Relaxed structures: R-3 BiI3(0001) on Fd-3m C(111)

1 cell of BiI3(0001) on 9 of C(111), with [2-1-10] along [10-1]; the film is strained by −0.1% and −0.1% in the plane and +0.6% along its normal. The learned potential PET-MAD placed the film on the substrate, for up to three pairs of terminations. DFT then relaxed up to 6 Å on each side of the interface, with the rest of the substrate held and the rest of the film rigid, and the same atoms of each slab alone.

The interface (6 Bi, 126 C, 9 H and 18 I atoms), relaxed in r2SCAN+rVV10:
159
Lattice="7.5494 0 0 -3.7747 6.5379 0 0 0 48" pbc="T T F"
H 1.26 0.726 7.282
H 3.776 0.726 7.282
H 6.293 0.726 7.282
H 0.002 2.905 7.282
H 2.518 2.905 7.282
H 5.035 2.905 7.282
H -1.257 5.085 7.282
H 1.26 5.085 7.282
H 3.776 5.085 7.282
C 1.259 0.726 8.382
C 3.775 0.726 8.382
C 6.292 0.726 8.382
C 0 2.905 8.382
C 2.517 2.905 8.382
C 5.033 2.905 8.382
C -1.258 5.085 8.382
C 1.259 5.085 8.382
C 3.775 5.085 8.382
C 0.001 1.452 8.866
C 2.517 1.452 8.866
C 5.034 1.452 8.866
C -1.258 3.631 8.866
C 1.259 3.631 8.866
C 3.775 3.631 8.866
C -2.516 5.811 8.866
C 0.001 5.811 8.866
C 2.517 5.811 8.866
C 0 1.452 10.408
C 2.517 1.452 10.408
C 5.033 1.452 10.408
C -1.258 3.632 10.408
C 1.258 3.632 10.408
C 3.775 3.632 10.408
C -2.516 5.811 10.408
C 0 5.811 10.408
C 2.517 5.811 10.408
C 0 0 10.92
C 2.517 0 10.92
C 5.033 0 10.92
C -1.258 2.179 10.92
C 1.259 2.179 10.92
C 3.775 2.179 10.92
C -2.516 4.358 10.92
C 0 4.358 10.92
C 2.517 4.358 10.92
C 0 0 12.458
C 2.517 0 12.458
C 5.033 0 12.458
C -1.258 2.179 12.458
C 1.258 2.179 12.458
C 3.775 2.179 12.458
C -2.517 4.359 12.458
C 0 4.359 12.458
C 2.516 4.359 12.458
C 1.258 0.726 12.972
C 3.775 0.726 12.972
C 6.291 0.726 12.972
C 0 2.906 12.972
C 2.516 2.906 12.972
C 5.033 2.906 12.972
C -1.258 5.085 12.972
C 1.258 5.085 12.972
C 3.775 5.085 12.972
C 1.258 0.726 14.513
C 3.775 0.726 14.513
C 6.291 0.726 14.513
C 0 2.906 14.513
C 2.516 2.906 14.513
C 5.033 2.906 14.513
C -1.258 5.085 14.513
C 1.258 5.085 14.513
C 3.775 5.085 14.513
C 0 1.453 15.026
C 2.517 1.453 15.026
C 5.033 1.453 15.026
C -1.258 3.632 15.026
C 1.258 3.632 15.026
C 3.775 3.632 15.026
C -2.517 5.811 15.026
C 0 5.811 15.026
C 2.517 5.811 15.026
C 0 1.453 16.567
C 2.517 1.453 16.567
C 5.033 1.453 16.567
C -1.258 3.632 16.567
C 1.258 3.632 16.567
C 3.775 3.632 16.567
C -2.517 5.811 16.567
C 0 5.811 16.567
C 2.517 5.811 16.567
C 0 0 17.081
C 2.517 0 17.081
C 5.033 0 17.081
C -1.258 2.179 17.081
C 1.258 2.179 17.081
C 3.775 2.179 17.081
C -2.517 4.359 17.081
C 0 4.359 17.081
C 2.516 4.359 17.081
C 1.258 2.179 18.626
C 3.77 2.18 18.634
C 6.29 2.175 18.625
C -0.003 4.357 18.627
C 2.521 4.358 18.633
C 5.032 4.353 18.634
C -3.771 6.533 18.626
C -1.259 6.536 18.627
C 1.26 6.533 18.626
C 1.261 0.726 19.12
C 3.776 0.726 19.128
C 6.294 0.721 19.117
C -0.002 2.905 19.121
C 2.512 2.912 19.143
C 5.029 2.896 19.14
C -1.262 5.082 19.13
C 1.261 5.078 19.132
C 3.783 5.082 19.142
C 1.264 0.744 20.706
C 3.767 0.719 20.748
C 6.308 0.708 20.701
C -0.021 2.894 20.706
C -1.248 5.074 20.747
C 2.518 2.897 20.752
C 5.039 2.902 20.75
C 1.26 5.094 20.752
C 3.773 5.085 20.753
C 0 1.448 21.074
C 5.05 1.43 21.131
C 2.516 1.452 21.143
C -1.259 3.624 21.144
C 1.236 3.625 21.13
C -2.505 5.83 21.134
C 0 5.808 21.102
C 2.521 5.809 21.144
C 3.777 3.628 21.235
I 5.336 1.075 23.38
I 0.786 3.555 23.382
I -2.344 6.256 23.385
Bi 3.775 3.627 23.634
Bi 0.002 5.809 25.811
I 2.504 1.582 26.947
I -1.365 3.556 26.954
I 2.64 5.759 26.951
I 5.064 1.439 30.284
I 1.256 3.587 30.285
I -2.534 5.809 30.289
Bi 0.004 1.435 32.108
Bi 3.779 3.609 32.085
I 2.526 1.456 33.907
I -1.28 3.607 33.908
I 2.544 5.772 33.905
I 5.039 1.415 37.19
I 1.25 3.622 37.193
I -2.491 5.8 37.19
Bi 0.003 1.434 38.994
Bi 0.006 5.792 38.994
I 2.511 1.43 40.791
I -1.245 3.604 40.79
I 2.523 5.801 40.791

The strained slab of R-3 BiI3(0001) alone (6 Bi and 18 I atoms), relaxed in r2SCAN+rVV10:
24
Lattice="7.5494 0 0 -3.7747 6.5379 0 0 0 30.72" pbc="T T F"
I 5.03 1.427 6.664
I 1.277 3.602 6.665
I -2.513 5.769 6.667
Bi 3.784 3.602 8.464
Bi 0.008 5.778 8.464
I 2.538 1.41 10.264
I -1.246 3.612 10.264
I 2.512 5.772 10.265
I 5.066 1.427 13.549
I 1.258 3.575 13.55
I -2.532 5.797 13.554
Bi 3.78 3.597 15.35
Bi 0.006 1.423 15.372
I 2.527 1.443 17.172
I -1.278 3.594 17.173
I 2.546 5.76 17.17
I 5.04 1.403 20.454
I 1.252 3.609 20.457
I -2.49 5.788 20.455
Bi 0.005 1.422 22.259
Bi 0.008 5.779 22.259
I 2.512 1.418 24.056
I -1.243 3.591 24.055
I 2.524 5.789 24.056
